Relaxed structures from a DFT study of randomly placed Al vacancies in Al3Li (Pm-3m); 5.8 per 100 lattice sites, or 8% of the Al sites

They can include metastable forms, forms that only their symmetry keeps from distorting, and reference structures, such as a clean host or a free molecule. Many lattices were held, and may come from another functional. Learned potentials proposed many of the starting structures, and made any amorphous part.

A periodic cell (144 Al and 52 Li atoms), relaxed in PBEsol with the lattice free:
196
Lattice="-0.0023 -11.9754 -7.9683 -0.0132 -7.9838 11.9529 -15.9371 -0.0103 0.0107" pbc="T T T"
Li -15.932 -11.989 -7.932
Li -12.023 -11.94 -7.926
Al -5.986 -12.032 -5.96
Al -7.987 -10.07 -5.96
Al -3.994 -10.03 -5.956
Al -13.945 -11.952 -5.915
Al -9.963 -12.023 -5.931
Al -1.998 -12.012 -5.935
Al -15.917 -9.976 -5.898
Al -11.957 -10.002 -5.922
Li -7.986 -8.004 -4.151
Li -4.058 -8.014 -4.06
Al -13.957 -14.002 -3.974
Al -5.988 -14.044 -3.973
Li -7.97 -12.026 -3.957
Al -9.977 -10 -3.997
Al -5.995 -10.026 -4.003
Al -2.001 -10.004 -3.99
Li -11.965 -7.966 -3.963
Al -1.992 -5.953 -3.958
Al -9.942 -14.015 -3.93
Al -2.021 -14.026 -3.943
Li -11.962 -12.003 -3.943
Li -4.002 -12.018 -3.947
Li -0.01 -12.003 -3.939
Al -13.95 -9.99 -3.893
Li -15.846 -7.891 -3.794
Al -6.004 -8.016 -2.066
Al -15.942 -14.055 -1.962
Al -11.924 -14.014 -1.978
Al -8.018 -13.982 -1.95
Al -4.01 -14.018 -1.955
Al -13.946 -12.04 -1.957
Al -9.977 -11.954 -1.983
Al -6.001 -12.008 -1.977
Al -2.007 -11.99 -1.973
Al -11.951 -9.995 -1.974
Al -7.981 -9.992 -1.991
Al -3.997 -9.995 -1.998
Al -0.027 -9.999 -1.992
Al -9.979 -7.966 -2.047
Al -2.044 -7.957 -2.024
Al -7.965 -6.01 -2.036
Al -4.033 -5.989 -2.049
Al -11.973 -5.93 -2.013
Al -13.958 -3.978 -1.98
Al -9.944 -3.991 -2.006
Al -2.029 -3.967 -2.021
Al -6.04 -15.981 -1.922
Li -15.883 -7.869 -0.183
Al -13.971 -9.978 -0.056
Li -12.012 -7.952 -0.089
Al -5.979 -6.009 -0.068
Li -7.922 -4.004 -0.071
Li -3.996 -3.957 -0.054
Li -15.932 -16.069 -0.05
Li -11.873 -15.992 -0.034
Li -8.056 -15.964 0.015
Al -13.942 -14.026 0.019
Al -9.968 -13.962 0.01
Al -6.006 -13.988 0.033
Al -2.009 -14 0.017
Li -11.966 -11.989 0.004
Li -4.002 -11.991 0.002
Li -0.01 -12.009 -0.012
Al -9.976 -9.968 0.011
Al -5.976 -9.975 0.008
Al -2.003 -9.976 -0.012
Li -7.985 -8.04 -0.004
Li -3.999 -7.981 -0.044
Al -9.947 -5.991 -0.01
Al -2.03 -5.952 -0.039
Al -13.906 -5.875 0.02
Li -11.929 -3.956 0.024
Li -0.066 -3.962 -0.032
Al -13.985 -1.961 0.045
Al -9.981 -1.994 0.007
Al -5.952 -2.006 0.002
Li -3.91 -0.07 0.023
Li -7.979 -0.035 0.025
Li -4.02 -15.981 0.063
Li -7.973 -11.919 0.062
Al -0.013 -9.942 1.948
Al -13.966 -7.957 1.9
Al -5.971 -7.987 1.927
Al -1.991 -7.955 1.946
Al -7.948 -6.033 1.947
Al -4.007 -6 1.945
Al -15.911 -18 1.972
Al -12.002 -18.001 1.997
Al -7.999 -17.978 2.049
Al -3.97 -17.978 2.027
Al -13.93 -16.009 1.989
Al -9.985 -15.979 2.045
Al -1.994 -15.993 2.017
Al -15.936 -14.013 2.004
Al -11.954 -13.972 2.006
Al -4.008 -13.971 2.028
Al -7.984 -13.931 2.029
Al -13.967 -11.98 1.963
Al -9.989 -11.982 2.003
Al -5.97 -11.956 2.014
Al -1.99 -11.976 1.997
Al -11.969 -9.974 1.956
Al -3.988 -9.97 1.98
Al -9.968 -7.994 1.963
Al -11.935 -5.988 1.985
Al -0.012 -5.961 1.956
Al -5.988 -4.053 1.95
Al -13.937 -3.99 2.032
Al -9.939 -4.016 2.018
Al -2.029 -3.993 2
Al -11.957 -2.002 2.035
Al -7.972 -2.036 2.002
Al -3.973 -2.023 2.016
Al -0.04 -2.019 2.029
Al -6.01 -15.964 2.085
Li -7.964 -11.875 3.927
Al -13.961 -9.961 3.947
Al -9.969 -9.961 3.939
Li -11.952 -7.989 3.933
Li -7.908 -7.982 3.929
Al -10.024 -17.993 4.034
Al -5.978 -17.986 4.047
Al -1.951 -18.002 4.014
Li -15.87 -16.044 4.029
Al -13.951 -13.997 4.011
Al -9.98 -13.964 4.012
Al -1.988 -13.993 4.004
Li -15.935 -11.99 3.986
Li -11.982 -11.969 3.953
Li -3.983 -11.953 3.995
Al -5.966 -9.926 3.968
Al -1.989 -9.942 3.982
Li -4.064 -7.91 3.974
Li -0.008 -7.894 3.986
Al -13.916 -6.014 3.985
Al -9.911 -6.022 3.977
Al -2.071 -5.978 3.978
Li -7.944 -4.081 4.023
Li -4.097 -4.092 4.008
Li -11.881 -4.017 4.039
Li -11.984 -16.026 4.052
Li -4.021 -15.98 4.069
Al -5.986 -13.955 4.051
Li -0.005 -4.095 4.068
Li -8.011 -15.974 4.156
Al -13.938 -11.954 5.943
Al -11.965 -9.96 5.907
Al -7.966 -9.952 5.944
Al -13.925 -7.976 5.924
Al -2.006 -7.942 5.945
Al -2.003 -15.971 6.024
Al -15.939 -13.969 6.039
Al -11.938 -13.948 5.974
Al -7.986 -13.885 5.965
Al -3.989 -13.949 6
Al -2.015 -11.976 5.977
Al -9.953 -11.946 5.958
Al -5.986 -11.948 5.995
Al -15.91 -9.954 5.951
Al -3.992 -9.926 5.955
Al -9.958 -8.006 5.962
Al -6.002 -7.963 6.017
Al -11.887 -6.016 5.96
Al -7.983 -6.014 6.014
Al -4.041 -5.991 6.028
Al -13.883 -4.054 5.982
Al -2.037 -4.046 6.003
Al -13.934 -15.975 6.071
Al -6.007 -13.983 7.923
Al -13.89 -13.85 7.926
Al -9.981 -13.933 7.919
Li -11.993 -11.856 7.949
Al -1.974 -9.964 7.939
Li -15.886 -8.011 7.91
Al -13.92 -6.05 7.934
Li -15.906 -11.952 7.979
Li -7.914 -11.93 8.018
Li -4.062 -11.944 7.997
Al -9.993 -9.97 7.972
Al -5.973 -9.928 7.989
Li -12.017 -8.078 7.958
Li -7.981 -7.983 8.004
Li -3.995 -7.974 7.987
Al -9.975 -6.042 7.996
Al -6.007 -5.983 8.026
Al -2.006 -6.017 7.987
Al -3.983 -9.967 9.945
Al -15.945 -9.993 9.953
Al -11.995 -9.983 10.008
Al -7.96 -9.962 9.972
Al -13.969 -8.016 9.97
Al -9.98 -7.98 9.983
Al -5.976 -7.972 10.009
Al -1.997 -8.027 9.969

A periodic cell (144 Al and 52 Li atoms), relaxed in PBEsol with the lattice free:
196
Lattice="-11.9472 -7.9802 -3.9791 -7.9645 3.9832 11.9498 -3.9872 11.99 -7.9833" pbc="T T T"
Al -13.982 4.017 -9.945
Al -11.958 5.971 -9.945
Al -13.945 2.01 -7.983
Li -11.942 3.938 -8.019
Li -15.941 4.024 -7.963
Al -9.957 5.999 -7.962
Li -7.952 7.991 -7.954
Al -6.007 10.01 -7.977
Al -13.95 6.009 -7.929
Li -11.979 7.993 -7.931
Al -13.879 0 -5.978
Al -15.896 2.006 -5.987
Al -11.898 2.004 -5.993
Al -17.894 4.029 -5.983
Al -13.918 3.987 -5.979
Al -9.949 4.035 -5.976
Al -15.928 6.035 -6.007
Al -11.97 5.984 -5.989
Al -7.968 6.025 -5.955
Al -9.999 8.019 -5.986
Al -5.981 7.991 -5.966
Al -4.024 10.019 -5.969
Al -6.003 12.012 -5.98
Al -11.888 -1.998 -5.945
Al -7.986 9.997 -5.942
Li -15.848 8.238 -4.183
Li -12.12 8.072 -4.089
Al -13.929 -1.978 -3.957
Al -9.875 -1.996 -3.986
Li -15.927 0.012 -3.994
Li -11.86 -0.036 -3.97
Li -7.79 0.08 -3.971
Al -17.908 2.015 -4.012
Al -13.916 1.989 -3.992
Al -9.892 2.021 -4.033
Li -15.926 4.012 -4.008
Li -11.941 3.989 -3.987
Li -7.912 3.988 -3.996
Li -3.955 3.984 -4.031
Al -17.923 6.044 -3.996
Al -13.968 6.01 -4.037
Al -9.973 6.024 -4.001
Al -5.962 5.989 -3.995
Li -3.977 8.004 -3.981
Al -10.076 9.996 -3.987
Al -5.969 10.005 -3.971
Li -11.913 -3.929 -3.918
Li -7.995 8.076 -3.937
Li -8.017 11.912 -3.915
Al -9.828 0.02 -2.054
Al -11.934 -5.935 -1.961
Al -9.898 -3.963 -1.962
Al -13.934 -3.947 -1.965
Al -15.959 -1.979 -1.983
Al -7.849 -2.004 -2.032
Al -13.944 -0.01 -2.006
Al -11.923 1.948 -2.002
Al -15.938 1.993 -2.024
Al -17.934 4.005 -2.015
Al -13.952 4.012 -2.024
Al -9.967 4.013 -2.021
Al -5.955 3.982 -2.022
Al -1.956 4.037 -2.009
Al -19.925 5.99 -1.989
Al -15.954 6 -2.015
Al -11.952 6.007 -2.017
Al -3.966 6.021 -1.983
Al -7.981 6.051 -2.014
Al -17.917 7.983 -2.007
Al -13.983 7.991 -2.023
Al -10.014 7.995 -2.007
Al -5.956 8.017 -2
Al -10.08 11.962 -2.009
Al -8.006 13.936 -2.015
Al -7.979 2.111 -1.949
Al -3.928 2.099 -1.932
Al -15.982 9.923 -1.929
Al -11.985 9.908 -1.94
Li -7.797 0.059 -0.156
Al -9.824 -1.916 -0.088
Li -11.92 -0.148 -0.054
Li -7.971 8.054 -0.063
Li -7.99 11.937 -0.086
Al -13.956 -5.99 -0.012
Li -15.996 -4.004 -0.004
Al -13.987 -1.999 0.001
Al -5.923 -2.016 -0.013
Li -15.994 0.006 -0.016
Li -4.018 0.021 -0.041
Li -0.032 0.021 0.007
Al -17.946 2.009 -0.011
Al -13.951 1.986 -0.024
Al -9.952 2.013 -0.025
Al -5.949 2.048 -0.019
Al -1.973 2.028 0.02
Li -15.929 3.988 -0.016
Li -11.953 3.978 -0.027
Li -7.989 4.05 0.013
Li -3.97 4.045 0.023
Li -19.906 4.069 0.045
Al -21.949 6.007 0.004
Al -17.896 5.988 -0.002
Al -13.938 5.984 -0.034
Al -9.974 6.003 -0.015
Al -5.986 6.002 -0.019
Li -15.931 7.949 0.027
Li -11.969 7.955 0.017
Al -17.916 9.931 0.026
Al -13.984 9.959 -0.017
Al -10.002 9.985 -0.007
Li -12.045 11.977 -0.049
Al -9.983 13.98 -0.018
Li -11.873 -3.831 0.075
Li -19.926 7.909 0.079
Al -14.013 -4.037 1.925
Al -7.919 -1.911 1.896
Al -13.99 -0.003 1.916
Al -9.895 0.013 1.889
Al -11.963 1.907 1.946
Al -15.92 -2.015 1.979
Al -17.972 0.016 2.004
Al -5.973 0.017 1.967
Al -15.944 1.992 1.987
Al -7.97 1.997 1.972
Al -3.974 2.009 2.007
Al -19.939 2.058 1.996
Al -17.897 4.008 2.021
Al -13.938 3.961 1.979
Al -9.975 3.977 2.003
Al -5.993 4.002 1.983
Al -21.905 4.066 1.995
Al -15.899 5.967 1.99
Al -11.957 5.968 1.979
Al -7.983 6.01 1.986
Al -17.888 7.927 2.021
Al -13.92 7.991 1.994
Al -9.969 7.988 2.02
Al -6.014 7.989 1.983
Al -15.933 9.95 2.023
Al -11.961 9.991 1.979
Al -7.98 10.008 1.952
Al -17.903 11.946 1.99
Al -13.972 11.992 1.963
Al -9.987 11.977 1.982
Al -11.963 13.989 1.985
Li -11.898 -0.209 3.944
Li -19.962 0 3.94
Li -15.91 -3.981 3.972
Al -17.9 -2.024 3.984
Li -15.872 -0.085 3.986
Li -8.149 -0.095 4.039
Al -13.927 1.922 3.981
Al -21.89 2.019 3.97
Al -17.908 1.956 4.023
Al -9.984 1.958 3.963
Al -6.017 1.964 3.976
Li -11.958 3.944 3.954
Li -19.845 4.035 3.994
Li -15.95 3.967 4.034
Li -7.994 3.982 3.981
Al -17.862 5.995 4.01
Al -13.923 5.97 3.964
Al -9.984 5.97 3.997
Al -6.004 5.994 4.005
Li -15.899 7.983 4.001
Li -11.893 7.995 4.029
Li -8.039 8.005 4.042
Al -13.932 9.98 4.001
Al -9.954 10.035 3.991
Li -11.983 12.003 3.967
Al -11.909 1.941 5.934
Al -13.919 3.945 5.925
Al -17.924 -4.01 5.984
Al -19.917 -1.995 5.989
Al -15.894 -2.05 6.008
Al -17.902 -0.036 5.976
Al -13.901 -0.037 5.993
Al -15.921 1.945 5.978
Al -8.022 1.986 5.968
Al -9.996 3.971 5.976
Al -6.027 3.973 5.979
Al -15.893 6.003 5.955
Al -11.971 5.958 5.95
Al -8 5.974 5.986
Al -13.901 7.963 5.965
Al -11.919 10.025 5.976
Li -11.906 -0.04 7.943
Al -13.895 1.938 7.945
Al -9.989 5.978 7.949
Al -17.906 -2.024 7.975
Li -15.886 -0.056 7.982
Al -9.995 2.016 7.957
Li -7.986 3.986 7.972
Li -12.104 4.068 8.037
Al -10.01 3.995 9.947
Al -11.978 1.984 9.952

A periodic cell (144 Al and 52 Li atoms), relaxed in PBEsol with the lattice free:
196
Lattice="-3.9772 11.9931 -0.0046 -0.0068 0.004 -15.9595 -15.9034 -3.9958 -0.0057" pbc="T T T"
Al -9.969 1.998 -15.955
Li -3.988 3.979 -15.954
Al -9.92 10 -15.961
Li -3.928 -0.058 -15.943
Al -1.992 1.947 -15.927
Li -4.04 11.94 -15.949
Al -13.933 -0.005 -14.055
Al -13.963 3.998 -14.076
Al -15.888 -1.994 -13.963
Al -11.943 -1.985 -14.027
Al -7.986 -1.987 -13.997
Al -9.976 -0.027 -13.983
Al -5.977 0.006 -13.967
Al -15.874 1.984 -13.999
Al -11.994 1.985 -14.003
Al -7.978 2.001 -13.973
Al -17.864 4.004 -14.026
Al -9.982 3.992 -13.987
Al -5.968 4.002 -13.968
Al -1.988 4.006 -13.976
Al -15.924 6.017 -14.002
Al -11.951 6.009 -13.991
Al -7.964 6.004 -13.968
Al -3.967 6.002 -13.962
Al -17.898 8.027 -13.991
Al -13.918 8.022 -14.02
Al -9.957 7.995 -13.97
Al -1.992 -0.021 -13.921
Al -3.97 1.995 -13.929
Al -5.951 8.028 -13.947
Al -7.939 9.987 -13.932
Al -3.981 10.017 -13.922
Li -12.077 -0.07 -11.972
Li -8.026 -0.042 -11.972
Li -4.015 -0.005 -11.953
Al -17.819 1.983 -11.989
Al -10.028 1.96 -11.981
Al -6.004 1.992 -11.972
Al -1.978 2.013 -11.957
Li -12.036 3.941 -11.991
Li -15.831 3.955 -11.983
Li -7.981 3.994 -11.962
Li -3.987 4.01 -11.97
Al -13.932 6.018 -11.985
Al -9.984 5.993 -11.965
Al -5.974 6.014 -11.97
Al -17.859 6.058 -11.98
Li -3.934 8.005 -11.957
Li -15.89 8.129 -11.985
Li -12.002 8.051 -11.976
Al -9.981 10 -11.973
Li -15.801 -3.833 -11.867
Li -15.727 -0.082 -11.905
Li -7.979 7.987 -11.936
Al -5.955 9.993 -11.948
Al -7.988 -1.996 -9.957
Al -5.996 0.001 -9.951
Al -1.997 0.02 -9.991
Al -15.865 1.951 -9.965
Al -7.978 2.012 -9.958
Al -4.008 2.01 -9.989
Al -17.857 4.006 -9.989
Al -9.971 3.987 -9.976
Al -1.977 3.974 -9.972
Al -15.877 5.986 -9.961
Al -11.957 5.989 -9.981
Al -3.944 5.993 -9.987
Al -5.96 8.01 -9.966
Al -7.969 9.988 -9.957
Al -3.951 10.037 -9.981
Al -11.943 -1.992 -9.934
Al -9.989 -0.018 -9.949
Al -11.952 1.992 -9.938
Al -13.939 3.964 -9.929
Al -5.978 4.011 -9.933
Al -7.967 6.001 -9.923
Al -17.798 7.958 -9.893
Al -13.912 8.014 -9.942
Al -9.967 7.991 -9.933
Al -13.858 0.049 -9.82
Li -15.898 -3.968 -8.055
Al -13.91 -2.017 -7.97
Al -9.951 -2 -7.968
Li -15.878 -0.041 -7.963
Li -7.966 0.012 -7.963
Li -3.998 0.002 -8.002
Al -17.867 1.977 -7.987
Al -9.959 1.996 -7.991
Al -2.002 1.996 -8.046
Li -4.033 4.015 -7.954
Al -10.02 5.924 -7.992
Al -17.865 5.974 -7.966
Al -13.902 5.999 -7.973
Al -5.904 6.072 -8.002
Li -3.928 8.017 -7.994
Al -9.956 10.004 -7.977
Al -5.965 10.003 -7.995
Al -13.91 2.015 -7.87
Al -5.966 2.01 -7.946
Li -15.903 3.988 -7.946
Li -11.964 3.99 -7.949
Li -15.857 7.972 -7.927
Li -11.876 7.993 -7.91
Li -11.962 0.005 -7.827
Li -7.893 4.08 -7.847
Li -8.034 7.919 -7.846
Al -15.919 -2.02 -6.069
Al -11.951 -2.04 -5.973
Al -7.92 -1.977 -5.974
Al -9.932 0.003 -5.972
Al -5.952 0.007 -5.995
Al -2.011 0.015 -6.046
Al -15.917 1.993 -5.971
Al -7.939 2 -5.983
Al -3.96 1.994 -6.045
Al -9.942 4.013 -5.968
Al -2.004 3.987 -6.027
Al -15.904 5.987 -5.956
Al -11.898 5.998 -5.971
Al -4.019 5.992 -6
Al -17.896 7.969 -5.998
Al -13.895 8.003 -5.961
Al -5.96 7.988 -5.994
Al -7.967 10 -6.012
Al -3.983 9.988 -6.012
Al -11.909 2.055 -5.947
Al -17.878 3.967 -5.94
Al -13.936 4.031 -5.917
Al -13.972 -2.01 -4.06
Li -15.946 -0.101 -4.081
Li -11.991 -0.009 -4.086
Li -7.861 4.078 -4.127
Li -8.011 7.922 -4.143
Al -9.935 -1.975 -3.99
Li -7.937 0.024 -3.998
Li -3.897 0.066 -4.019
Li -0.077 0.065 -4.031
Al -13.958 1.967 -4.024
Al -9.942 2.015 -3.986
Al -5.916 1.998 -4.025
Li -3.976 3.95 -4.049
Al -10.009 5.923 -3.972
Al -1.991 5.93 -3.975
Al -17.918 6.021 -3.982
Al -13.924 6.032 -3.955
Al -5.879 6.075 -3.971
Li -15.913 8.017 -4.002
Li -11.855 8.017 -4.039
Al -9.892 10.023 -4.014
Al -5.952 10.028 -4.016
Li -12.031 3.993 -3.904
Li -3.893 8.02 -3.941
Li -15.924 4.007 -3.842
Al -13.961 -0.019 -2.07
Al -7.935 6.007 -2.059
Al -15.945 -2.026 -2.01
Al -11.939 -1.973 -2.042
Al -7.933 -1.981 -2.013
Al -9.964 0.026 -2.024
Al -5.937 0.003 -2.025
Al -1.978 -0.012 -1.988
Al -15.928 1.934 -2.025
Al -11.959 1.971 -2.025
Al -7.938 2.018 -2.016
Al -3.939 1.989 -1.99
Al -9.967 3.993 -1.996
Al -5.93 4.017 -2.044
Al -1.993 3.953 -1.999
Al -11.961 6.013 -1.991
Al -3.941 6.008 -1.981
Al -15.932 6.074 -2.001
Al -17.902 8.014 -2.032
Al -13.915 8.02 -2.025
Al -9.925 7.99 -2.043
Al -5.917 8.041 -2.012
Al -7.918 9.982 -2.029
Al -3.971 10.019 -2.007
Li -15.932 4.016 -0.179
Li -11.945 -0.002 -0.065
Al -13.95 1.968 -0.072
Li -11.997 3.995 -0.068
Al -13.938 -1.992 -0.039
Al -9.949 -1.975 -0.029
Li -15.922 -0.045 -0.04
Li -7.935 0.01 -0.025
Al -5.929 1.995 -0.027
Li -7.948 4.011 -0.029
Al -17.917 6.039 -0.015
Al -13.92 6.025 -0.035
Al -9.917 6.016 -0.028
Al -5.956 6.031 -0.016
Al -1.986 5.967 -0.022
Li -15.921 8.029 -0.041
Li -11.909 8.024 -0.035
Li -7.891 8.047 -0.024
Li -3.961 8.05 -0.029
